Relaxed structures from a DFT study of SiH2I2 adsorbed on Si0.5Ge0.5(100)-(2×1), with one H on each dimer atom

They can include metastable forms and reference structures, such as a clean host or a free molecule. Learned potentials proposed many of the starting structures, and made any amorphous part.

A slab (Ge28H26I2Si29), relaxed in r2SCAN+rVV10 with the first 32 atoms held:
85
Lattice="11.0667 0 0 0 11.0667 0 0 0 32" pbc="T T F"
H 3.598 0.842 5.015
H 9.121 0.841 5.006
H 4.704 1.916 5.021
H 10.257 1.954 5.036
H 0.807 3.582 5.037
H 6.372 3.599 5.017
H 1.93 4.685 5.029
H 7.483 4.721 5.046
H 9.133 6.326 5.044
H 3.584 6.371 5
H 4.724 7.489 5.036
H 10.237 7.505 5.044
H 0.831 9.102 5.049
H 6.342 9.119 5.042
H 1.928 10.234 5.017
H 7.467 10.225 5.018
Ge 2.767 0 5.959
Ge 8.3 0 5.959
Si 0 2.767 5.959
Ge 5.533 2.767 5.959
Ge 2.767 5.533 5.959
Si 8.3 5.533 5.959
Si 0 8.3 5.959
Si 5.533 8.3 5.959
Si 1.383 1.383 7.343
Ge 6.917 1.383 7.343
Si 4.15 4.15 7.343
Ge 9.683 4.15 7.343
Si 1.383 6.917 7.343
Si 6.917 6.917 7.343
Ge 4.15 9.683 7.343
Ge 9.683 9.683 7.343
Si 2.723 2.806 8.674
Si 0.049 5.511 8.702
Ge 5.534 5.533 8.722
Ge 2.752 8.279 8.742
Si 8.259 8.303 8.688
Si 5.551 11.047 8.713
Ge 11.065 0.046 8.762
Ge 8.334 2.74 8.788
Ge 4.116 1.382 9.981
Ge 9.665 6.898 9.986
Si 1.361 4.123 10.134
Si 6.936 4.163 10.06
Si 1.395 9.703 10.059
Si 9.717 1.4 10.234
Ge 4.162 6.92 10.22
Ge 6.911 9.671 10.167
Ge 5.532 2.774 11.357
Si 8.284 5.541 11.361
Ge 11.049 8.324 11.361
Si 2.771 11.059 11.358
Si 0.035 2.763 11.592
Ge 2.722 5.488 11.605
Si 5.542 8.31 11.631
Ge 8.345 11.061 11.64
Si 1.462 1.286 12.832
Si 6.99 6.847 12.832
Si 4.09 9.774 12.832
Ge 6.825 1.44 12.929
Ge 4.215 4.074 12.934
Ge 9.633 4.24 12.87
Ge 1.282 6.978 12.919
Si 9.783 9.606 12.919
Si 4.997 0.456 14.111
Ge 7.743 3.347 14.143
Si 6.041 5.097 14.092
Si 10.523 6.06 14.145
Ge 8.791 7.785 14.124
Ge 2.283 8.855 14.108
Si 0.536 10.565 14.06
Ge 3.264 2.179 14.15
H 5.357 0.042 15.501
H 5.702 5.501 15.489
H 10.871 5.68 15.545
H 8.349 8.154 15.547
H 0.244 10.939 15.471
H 8.816 0.481 15.609
H 2.855 2.528 15.588
H 8.094 3.04 15.609
H 2.674 8.52 15.556
Si 9.046 0.823 17.03
I 10.807 2.513 17.176
H 7.83 1.362 17.669
I 9.687 9.85 18.205

A slab (Ge28H26I2Si29), relaxed in r2SCAN+rVV10 with the first 32 atoms held:
85
Lattice="11.0667 0 0 0 11.0667 0 0 0 32" pbc="T T F"
H 3.598 0.842 5.015
H 9.121 0.841 5.006
H 4.704 1.916 5.021
H 10.257 1.954 5.036
H 0.807 3.582 5.037
H 6.372 3.599 5.017
H 1.93 4.685 5.029
H 7.483 4.721 5.046
H 9.133 6.326 5.044
H 3.584 6.371 5
H 4.724 7.489 5.036
H 10.237 7.505 5.044
H 0.831 9.102 5.049
H 6.342 9.119 5.042
H 1.928 10.234 5.017
H 7.467 10.225 5.018
Ge 2.767 0 5.959
Ge 8.3 0 5.959
Si 0 2.767 5.959
Ge 5.533 2.767 5.959
Ge 2.767 5.533 5.959
Si 8.3 5.533 5.959
Si 0 8.3 5.959
Si 5.533 8.3 5.959
Si 1.383 1.383 7.343
Ge 6.917 1.383 7.343
Si 4.15 4.15 7.343
Ge 9.683 4.15 7.343
Si 1.383 6.917 7.343
Si 6.917 6.917 7.343
Ge 4.15 9.683 7.343
Ge 9.683 9.683 7.343
Si 2.749 2.799 8.667
Si 0.023 5.524 8.698
Ge 5.528 5.539 8.726
Ge 2.757 8.276 8.744
Si 8.264 8.287 8.69
Si 5.545 11.062 8.717
Ge 11.064 0.043 8.759
Ge 8.334 2.738 8.79
Ge 4.15 1.413 10.03
Ge 9.636 6.881 10.038
Si 1.37 4.132 10.062
Si 6.934 4.166 10.06
Si 1.398 9.701 10.053
Ge 6.901 9.658 10.134
Si 9.714 1.393 10.23
Ge 4.161 6.92 10.236
Si 2.779 11.06 11.348
Ge 5.57 2.833 11.441
Si 8.231 5.506 11.431
Ge 11.053 8.324 11.367
Si 0.09 2.77 11.512
Ge 2.677 5.478 11.568
Si 5.56 8.321 11.634
Ge 8.326 11.026 11.61
Si 1.461 1.287 12.8
Ge 9.73 4.238 12.806
Si 4.088 9.783 12.828
Ge 6.822 1.39 12.949
Ge 4.146 4.103 12.942
Si 6.968 6.857 12.906
Ge 1.293 6.989 12.925
Si 9.775 9.603 12.911
Si 4.969 0.459 14.137
Ge 8.586 2.574 14.148
Si 10.543 6.052 14.145
Ge 8.813 7.78 14.146
Ge 2.267 8.892 14.108
Si 0.51 10.596 14.053
Ge 3.231 2.18 14.154
Si 5.288 5.791 14.199
H 4.275 6.894 14.216
H 9.623 1.483 14.483
H 5.321 0.041 15.524
H 10.871 5.638 15.534
H 0.19 11.003 15.453
H 2.777 2.498 15.583
H 8.417 8.156 15.581
H 2.666 8.575 15.553
Si 5.103 5.043 16.417
H 5.135 3.571 16.526
I 8.235 3.591 16.473
I 2.727 5.581 16.905
H 5.907 5.701 17.47
